Relaxed surfaces of Ti8O2N3 (C2/m)

Miller indices refer to the conventional cell with roughly a = 10.4 Å, b = 6.0 Å, c = 5.2 Å, beta = 110.8°. A slab's termination, or an adsorbate's site, needn't be the most stable one. Unless it was free, the lattice is the bulk crystal's, which may come from another functional.

A (20-1) slab with N added as an adsorbate (7 N, 4 O and 16 Ti atoms), relaxed in RPBE with the first 13 atoms held:
27
Lattice="5.9869 0 0 -2.9935 5.9798 0 0 0 21.2589" pbc="T T F"
O 2.993 0.107 5.994
N 0 3.038 6.009
O 2.993 5.966 5.992
Ti 1.435 1.561 6.284
Ti 4.552 1.561 6.284
Ti -1.447 4.521 6.303
Ti 1.447 4.521 6.303
Ti 0 2.984 8.247
Ti 0 0.03 8.349
Ti 2.993 0.071 8.254
N 1.479 1.507 8.298
N 4.507 1.507 8.298
Ti 2.993 2.943 8.342
Ti 1.482 1.428 10.437
Ti 4.504 1.452 10.376
N 2.986 5.957 10.438
O 0.012 2.973 10.453
O 2.98 3.015 10.469
Ti -1.47 4.52 10.49
Ti 1.451 4.553 10.496
Ti 2.904 3.03 12.502
Ti 0.072 3.06 12.504
Ti -2.913 5.915 12.479
Ti -0.079 5.909 12.576
N 1.484 1.491 12.709
N -1.512 4.426 12.703
N 1.495 4.521 12.707

A (221) slab (12 N, 8 O and 32 Ti atoms), relaxed in RPBE:
52
Lattice="6.0276 0 0 0.2242 12.1009 0 0 0 21.129" pbc="T T F"
N 1.551 1.524 7.224
O 4.571 1.557 7.203
O 4.657 7.508 7.21
N 1.599 4.545 7.256
N 1.662 7.565 7.255
Ti 2.991 3.007 7.446
Ti 0.046 0.132 7.495
Ti 3.04 0.154 7.486
Ti 0.157 3.027 7.489
Ti 3.043 6.039 7.481
Ti 0.227 6.091 7.487
Ti 0.188 8.998 7.458
Ti 3.164 8.975 7.507
Ti 1.548 1.504 9.441
Ti 4.64 7.568 9.444
O 0.026 0.005 9.54
N 3.039 0.007 9.521
Ti 4.539 1.51 9.52
Ti 1.677 4.507 9.493
Ti 4.616 4.568 9.54
O 0.145 6.053 9.528
N 3.119 6.076 9.505
Ti 1.649 7.617 9.472
N 3.192 9.073 9.537
Ti 1.777 10.593 9.469
Ti 4.686 10.56 9.529
Ti 3.083 0.049 11.6
N 4.577 1.535 11.592
N 4.65 4.533 11.624
O 1.597 4.556 11.601
Ti 3.153 6.04 11.589
Ti 6.093 6.102 11.636
Ti 3.231 9.098 11.609
O 1.716 10.603 11.589
N 4.73 10.602 11.608
Ti 5.993 0.015 11.66
Ti 0.093 2.992 11.657
Ti 3.129 3.041 11.685
Ti 0.194 9.105 11.688
Ti 4.605 1.634 13.622
Ti 1.515 4.518 13.642
Ti 4.727 4.569 13.648
Ti 1.585 7.581 13.64
Ti 1.696 10.476 13.634
Ti 4.729 10.455 13.643
Ti 1.553 1.61 13.671
Ti 4.778 7.601 13.683
N 0.079 3.044 13.874
O 3.113 3.1 13.919
N 0.143 6.064 13.873
N 0.19 9.084 13.905
O 3.198 9.051 13.926

A (221) slab with N added as an adsorbate (13 N, 8 O and 32 Ti atoms), relaxed in RPBE with the first 26 atoms held:
53
Lattice="6.0276 0 0 0.2242 12.1009 0 0 0 21.129" pbc="T T F"
N 1.551 1.524 5.974
O 4.571 1.557 5.953
N 1.599 4.545 6.006
O 4.657 7.508 5.96
N 1.662 7.565 6.005
Ti 0.046 0.132 6.245
Ti 3.04 0.154 6.236
Ti 0.157 3.027 6.239
Ti 2.991 3.007 6.196
Ti 3.043 6.039 6.231
Ti 0.227 6.091 6.237
Ti 0.188 8.998 6.208
Ti 3.164 8.975 6.257
Ti 1.548 1.504 8.191
Ti 1.677 4.507 8.243
Ti 1.649 7.617 8.222
Ti 4.64 7.568 8.194
Ti 1.777 10.593 8.219
O 0.026 0.005 8.29
N 3.039 0.007 8.271
Ti 4.539 1.51 8.27
Ti 4.616 4.568 8.29
O 0.145 6.053 8.278
N 3.119 6.076 8.255
N 3.192 9.073 8.287
Ti 4.686 10.56 8.279
Ti 3.073 0.055 10.326
O 1.601 4.545 10.348
Ti 3.148 6.028 10.334
Ti 5.978 0.026 10.429
N 4.562 1.541 10.355
Ti 0.084 2.995 10.398
Ti 3.127 3.039 10.435
N 4.642 4.524 10.371
Ti 6.1 6.074 10.381
Ti 0.195 9.09 10.424
Ti 3.246 9.105 10.357
O 1.726 10.609 10.365
N 4.734 10.612 10.382
Ti 1.585 7.58 12.346
Ti 1.473 1.536 12.439
Ti 4.68 1.575 12.393
Ti 1.516 4.509 12.385
Ti 4.716 4.573 12.389
Ti 4.772 7.626 12.39
Ti 1.615 10.542 12.407
Ti 4.826 10.565 12.419
N 0.016 0.007 12.631
N 0.074 3.048 12.601
O 3.099 3.065 12.647
N 0.139 6.068 12.604
N 0.192 9.086 12.622
O 3.207 9.125 12.62

A (20-1) slab (6 N, 4 O and 16 Ti atoms), relaxed in r2SCAN with the first 13 atoms held:
26
Lattice="5.9072 0 0 -2.9536 5.9145 0 0 0 21.1674" pbc="T T F"
N -1.46 4.505 6.022
N 1.46 4.505 6.022
Ti 2.954 0.027 6.227
Ti 0 3.106 6.241
Ti 2.954 3.1 6.161
Ti 2.954 5.861 6.253
Ti -1.479 4.447 8.235
Ti 1.479 4.447 8.235
O 2.954 0.049 8.254
O 0 0.057 8.289
Ti 1.479 1.573 8.309
Ti 4.429 1.573 8.309
N 0 3.01 8.272
Ti 2.954 0.032 10.413
N 1.467 1.494 10.379
N 4.44 1.494 10.379
Ti 0 2.976 10.361
Ti 2.954 5.909 10.412
Ti 2.954 2.979 10.467
Ti 1.426 1.417 12.376
Ti 4.481 1.417 12.376
Ti -1.517 4.415 12.394
Ti 1.517 4.415 12.394
O 2.954 2.87 12.677
O 0 2.967 12.665
N 2.954 5.887 12.663

A (20-1) slab (6 N, 4 O and 16 Ti atoms), relaxed in r2SCAN with the first 13 atoms held:
26
Lattice="5.9072 0 0 -2.9536 5.9145 0 0 0 21.1674" pbc="T T F"
O 2.954 2.881 6.004
O 0 2.981 6.01
N 2.954 5.89 6
Ti 1.425 1.425 6.271
Ti 4.482 1.425 6.271
Ti -1.519 4.423 6.293
Ti 1.519 4.423 6.293
Ti 0 0.032 8.224
Ti 2.954 2.932 8.224
Ti 2.954 0.078 8.308
N 1.455 1.505 8.266
N 4.453 1.505 8.266
Ti 0 2.979 8.309
O 2.954 0.027 10.399
O 0 0.07 10.37
Ti 1.478 1.589 10.36
Ti 4.429 1.589 10.36
N 0 3.027 10.38
Ti -1.508 4.446 10.448
Ti 1.508 4.446 10.448
Ti 2.954 0.032 12.43
Ti 0 3.113 12.421
Ti 2.954 5.875 12.415
Ti 2.954 3.107 12.513
N -1.459 4.515 12.649
N 1.459 4.515 12.649

A (20-1) slab with H added as an adsorbate (1 H, 6 N, 4 O and 16 Ti atoms), relaxed in r2SCAN with the first 13 atoms held:
27
Lattice="5.9072 0 0 -2.9536 5.9145 0 0 0 21.1674" pbc="T T F"
O 2.954 2.881 6.004
O 0 2.981 6.01
N 2.954 5.89 6
Ti 1.425 1.425 6.271
Ti 4.482 1.425 6.271
Ti -1.519 4.423 6.293
Ti 1.519 4.423 6.293
Ti 0 0.032 8.224
Ti 2.954 2.932 8.224
Ti 2.954 0.078 8.308
N 1.455 1.505 8.266
N 4.453 1.505 8.266
Ti 0 2.979 8.309
O 2.959 0.025 10.403
O -0.005 0.07 10.37
Ti 1.469 1.581 10.355
Ti 4.426 1.595 10.358
N 0.003 3.034 10.378
Ti -1.506 4.448 10.444
Ti 1.511 4.439 10.441
Ti 2.952 0.035 12.43
H 4.457 1.523 12.448
Ti 0.015 3.123 12.417
Ti 2.964 5.875 12.418
Ti 2.95 3.114 12.516
N 1.462 4.521 12.647
N -1.456 4.519 12.651

A (20-1) slab with H added as an adsorbate (1 H, 6 N, 4 O and 16 Ti atoms), relaxed in r2SCAN with the first 13 atoms held:
27
Lattice="5.9072 0 0 -2.9536 5.9145 0 0 0 21.1674" pbc="T T F"
O 2.954 2.881 6.004
O 0 2.981 6.01
N 2.954 5.89 6
Ti 1.425 1.425 6.271
Ti 4.482 1.425 6.271
Ti -1.519 4.423 6.293
Ti 1.519 4.423 6.293
Ti 0 0.032 8.224
Ti 2.954 2.932 8.224
Ti 2.954 0.078 8.308
N 1.455 1.505 8.266
N 4.453 1.505 8.266
Ti 0 2.979 8.309
O 2.954 0.033 10.418
O 0 0.069 10.37
Ti 1.474 1.584 10.36
Ti 4.433 1.584 10.36
N 0 3.027 10.377
Ti -1.501 4.444 10.44
Ti 1.501 4.444 10.44
Ti 0 3.142 12.393
Ti 2.954 5.828 12.386
Ti 2.954 0.105 12.465
Ti 2.954 3.052 12.576
N -1.459 4.508 12.636
N 1.459 4.508 12.636
H 2.954 1.505 13.685

A (20-1) slab with H added as an adsorbate (1 H, 6 N, 4 O and 16 Ti atoms), relaxed in r2SCAN with the first 13 atoms held:
27
Lattice="5.9072 0 0 -2.9536 5.9145 0 0 0 21.1674" pbc="T T F"
N -1.46 4.505 6.022
N 1.46 4.505 6.022
Ti 2.954 0.027 6.227
Ti 0 3.106 6.241
Ti 2.954 3.1 6.161
Ti 2.954 5.861 6.253
Ti -1.479 4.447 8.235
Ti 1.479 4.447 8.235
O 2.954 0.049 8.254
O 0 0.057 8.289
Ti 1.479 1.573 8.309
Ti 4.429 1.573 8.309
N 0 3.01 8.272
Ti 2.953 0.024 10.394
N 1.468 1.49 10.388
N 4.439 1.49 10.388
Ti 0 2.965 10.355
Ti 2.953 5.902 10.409
Ti 2.954 2.981 10.469
H 2.954 0.02 12.385
Ti 1.421 1.412 12.392
Ti 4.486 1.412 12.392
Ti -1.525 4.401 12.405
Ti 1.525 4.401 12.405
O 2.953 2.863 12.686
O 0 2.95 12.687
N 2.953 5.877 12.669

A (20-1) slab (6 N, 4 O and 16 Ti atoms), relaxed in HSE06+D4 with the first 13 atoms held:
26
Lattice="5.9072 0 0 -2.9536 5.9145 0 0 0 21.1674" pbc="T T F"
O 2.954 2.881 6.004
O 0 2.981 6.01
N 2.954 5.89 6
Ti 1.425 1.425 6.271
Ti 4.482 1.425 6.271
Ti -1.519 4.423 6.293
Ti 1.519 4.423 6.293
Ti 0 0.032 8.224
Ti 2.954 2.932 8.224
Ti 2.954 0.078 8.308
N 1.455 1.505 8.266
N 4.453 1.505 8.266
Ti 0 2.979 8.309
O 0 0.072 10.334
Ti 1.473 1.591 10.317
Ti 4.434 1.591 10.317
N 0 3.026 10.338
O 2.954 0.03 10.364
Ti -1.504 4.451 10.387
Ti 1.504 4.451 10.387
Ti 0 3.146 12.338
Ti 2.954 5.849 12.341
Ti 2.954 0.024 12.35
Ti 2.954 3.133 12.405
N -1.453 4.526 12.579
N 1.453 4.526 12.579

A (20-1) slab with H added as an adsorbate (1 H, 6 N, 4 O and 16 Ti atoms), relaxed in HSE06+D4 with the first 13 atoms held:
27
Lattice="5.9072 0 0 -2.9536 5.9145 0 0 0 21.1674" pbc="T T F"
O 2.954 2.881 6.004
O 0 2.981 6.01
N 2.954 5.89 6
Ti 1.425 1.425 6.271
Ti 4.482 1.425 6.271
Ti -1.519 4.423 6.293
Ti 1.519 4.423 6.293
Ti 0 0.032 8.224
Ti 2.954 2.932 8.224
Ti 2.954 0.078 8.308
N 1.455 1.505 8.266
N 4.453 1.505 8.266
Ti 0 2.979 8.309
O 0 0.072 10.335
Ti 1.462 1.586 10.318
Ti 4.445 1.586 10.318
N 0 3.029 10.341
O 2.954 0.04 10.381
Ti -1.496 4.448 10.383
Ti 1.496 4.448 10.383
Ti 0 3.181 12.321
Ti 2.954 5.799 12.315
Ti 2.954 0.124 12.385
Ti 2.954 3.07 12.473
N -1.449 4.53 12.565
N 1.449 4.53 12.565
H 2.954 1.523 13.577

A (20-1) slab with H added as an adsorbate (1 H, 6 N, 4 O and 16 Ti atoms), relaxed in HSE06+D4 with the first 13 atoms held:
27
Lattice="5.9072 0 0 -2.9536 5.9145 0 0 0 21.1674" pbc="T T F"
O 2.954 2.881 6.004
O 0 2.981 6.01
N 2.954 5.89 6
Ti 1.425 1.425 6.271
Ti 4.482 1.425 6.271
Ti -1.519 4.423 6.293
Ti 1.519 4.423 6.293
Ti 0 0.032 8.224
Ti 2.954 2.932 8.224
Ti 2.954 0.078 8.308
N 1.455 1.505 8.266
N 4.453 1.505 8.266
Ti 0 2.979 8.309
O -0.014 0.067 10.328
Ti 1.445 1.577 10.311
Ti 4.424 1.606 10.321
N 0 3.043 10.334
O 2.962 0.036 10.365
Ti 1.508 4.441 10.389
Ti -1.498 4.464 10.395
Ti -0.001 3.158 12.338
Ti 2.953 5.858 12.348
Ti 2.957 0.037 12.357
H 4.442 1.537 12.386
Ti 2.95 3.146 12.428
N -1.457 4.542 12.583
N 1.451 4.528 12.578
